Relaxed crystal structures

KPd2GaSe4 (P4/nmm), relaxed in HSE06:
{"group": "P4/nmm", "origin": 2, "cell": {"a": 8.82, "c": 4.852}, "sites": [["K", "2c", 0.25, 0.25, 0.7084], ["Ga", "2b", 0.75, 0.25, 0.5], ["Pd", "4d", 0, 0, 0], ["Se", "8i", 0.25, 0.9819, 0.2385]]}

KPd2GaSe4 (P4/nmm), relaxed in HSE06:
{"group": "P4/nmm", "origin": 2, "cell": {"a": 8.984, "c": 5.325}, "sites": [["K", "2c", 0.25, 0.25, 0.6953], ["Ga", "2a", 0.75, 0.25, 0], ["Pd", "4d", 0, 0, 0], ["Se", "8i", 0.25, 0.9809, 0.2125]]}

TlPd2GaSe4 (P4/nmm), relaxed in HSE06:
{"group": "P4/nmm", "origin": 2, "cell": {"a": 8.733, "c": 4.971}, "sites": [["Tl", "2c", 0.25, 0.25, 0.6704], ["Ga", "2b", 0.75, 0.25, 0.5], ["Pd", "4d", 0, 0, 0], ["Se", "8i", 0.25, 0.981, 0.2361]]}

LaAg2GaSe4 (I222), relaxed in HSE06:
{"group": "I222", "cell": {"a": 7.174, "b": 7.402, "c": 7.466}, "sites": [["La", "2a", 0, 0, 0], ["Ga", "2c", 0, 0, 0.5], ["Ag", "4j", 0, 0.5, 0.2069], ["Se", "8k", 0.1949, 0.1888, 0.3167]]}

Na2GaRhSe4 (P2/m), relaxed in HSE06:
{"group": "P2/m", "cell": {"a": 6.718, "b": 3.826, "c": 13.82, "beta": 97.51}, "sites": [["Na", "2m", 0.608, 0, 0.2688], ["Na", "2n", 0.0952, 0.5, 0.2577], ["Ga", "2m", 0.2131, 0, 0.0589], ["Rh", "1c", 0, 0, 0.5], ["Rh", "1h", 0.5, 0.5, 0.5], ["Se", "2n", 0.408, 0.5, 0.1229], ["Se", "2m", 0.888, 0, 0.1143], ["Se", "2m", 0.3076, 0, 0.4116], ["Se", "2n", 0.8095, 0.5, 0.4124]]}

Na2ScGaSe4 (P2/m), relaxed in HSE06:
{"group": "P2/m", "cell": {"a": 6.96, "b": 3.912, "c": 14.101, "beta": 97.68}, "sites": [["Na", "2m", 0.6043, 0, 0.2571], ["Na", "2n", 0.0927, 0.5, 0.2511], ["Ga", "2m", 0.2073, 0, 0.0574], ["Sc", "1c", 0, 0, 0.5], ["Sc", "1h", 0.5, 0.5, 0.5], ["Se", "2n", 0.3939, 0.5, 0.1184], ["Se", "2m", 0.8923, 0, 0.1123], ["Se", "2m", 0.3027, 0, 0.3932], ["Se", "2n", 0.8043, 0.5, 0.3931]]}

Tl2ScGaSe4 (P2/m), relaxed in r2SCAN:
{"group": "P2/m", "cell": {"a": 7.014, "b": 3.94, "c": 15.805, "beta": 97.59}, "sites": [["Tl", "2m", 0.5981, 0, 0.2648], ["Tl", "2n", 0.0758, 0.5, 0.2439], ["Ga", "2m", 0.2021, 0, 0.0549], ["Sc", "1c", 0, 0, 0.5], ["Sc", "1h", 0.5, 0.5, 0.5], ["Se", "2n", 0.3886, 0.5, 0.1094], ["Se", "2m", 0.8829, 0, 0.098], ["Se", "2m", 0.304, 0, 0.4036], ["Se", "2n", 0.804, 0.5, 0.4071]]}

Na2InGaSe4 (P2/m), relaxed in HSE06:
{"group": "P2/m", "cell": {"a": 7.076, "b": 3.941, "c": 14.167, "beta": 97.89}, "sites": [["Na", "2m", 0.6038, 0, 0.2537], ["Na", "2n", 0.0908, 0.5, 0.2488], ["Ga", "2m", 0.2045, 0, 0.0573], ["In", "1c", 0, 0, 0.5], ["In", "1h", 0.5, 0.5, 0.5], ["Se", "2n", 0.388, 0.5, 0.1175], ["Se", "2m", 0.8941, 0, 0.1117], ["Se", "2m", 0.3044, 0, 0.3916], ["Se", "2n", 0.8062, 0.5, 0.3907]]}

Na2InGaSe4 (P2/m), relaxed in r2SCAN:
{"group": "P2/m", "cell": {"a": 7.058, "b": 3.941, "c": 14.096, "beta": 97.96}, "sites": [["Na", "2m", 0.6036, 0, 0.253], ["Na", "2n", 0.0909, 0.5, 0.2489], ["Ga", "2m", 0.2051, 0, 0.0573], ["In", "1c", 0, 0, 0.5], ["In", "1h", 0.5, 0.5, 0.5], ["Se", "2n", 0.3896, 0.5, 0.1175], ["Se", "2m", 0.8942, 0, 0.1124], ["Se", "2m", 0.3035, 0, 0.3899], ["Se", "2n", 0.8051, 0.5, 0.3893]]}

NaPd2GaSe4 (P4/nmm), relaxed in HSE06:
{"group": "P4/nmm", "origin": 2, "cell": {"a": 8.83, "c": 4.618}, "sites": [["Na", "2c", 0.25, 0.25, 0.6626], ["Ga", "2b", 0.75, 0.25, 0.5], ["Pd", "4d", 0, 0, 0], ["Se", "8i", 0.25, 0.9857, 0.2427]]}

NaPd2GaSe4 (I-42d), relaxed in HSE06:
{"group": "I-42d", "cell": {"a": 6.005, "c": 25.431}, "sites": [["Ga", "4a", 0, 0, 0], ["Na", "4b", 0, 0, 0.5], ["Pd", "8c", 0, 0, 0.1302], ["Se", "16e", 0.1919, 0.2314, 0.0628]]}

LiPd2GaSe4 (P4/nmm), relaxed in r2SCAN:
{"group": "P4/nmm", "origin": 2, "cell": {"a": 8.835, "c": 4.593}, "sites": [["Li", "2c", 0.25, 0.25, 0.5314], ["Ga", "2b", 0.75, 0.25, 0.5], ["Pd", "4d", 0, 0, 0], ["Se", "8i", 0.25, 0.9859, 0.2431]]}

AgPd2GaSe4 (Pmmn), relaxed in r2SCAN:
{"group": "Pmmn", "origin": 2, "cell": {"a": 7.943, "b": 9.504, "c": 4.477}, "sites": [["Ag", "2a", 0.25, 0.25, 0.6524], ["Ga", "2b", 0.25, 0.75, 0.5577], ["Pd", "4c", 0, 0, 0], ["Se", "4e", 0.25, 0.976, 0.3247], ["Se", "4f", 0.0133, 0.25, 0.1713]]}

NaPd2GaSe4 (Pmmn), relaxed in HSE06:
{"group": "Pmmn", "origin": 2, "cell": {"a": 8.34, "b": 9.203, "c": 4.656}, "sites": [["Na", "2a", 0.25, 0.25, 0.6612], ["Ga", "2b", 0.25, 0.75, 0.5272], ["Pd", "4c", 0, 0, 0], ["Se", "4e", 0.25, 0.9778, 0.281], ["Se", "4f", -0.0028, 0.25, 0.2048]]}
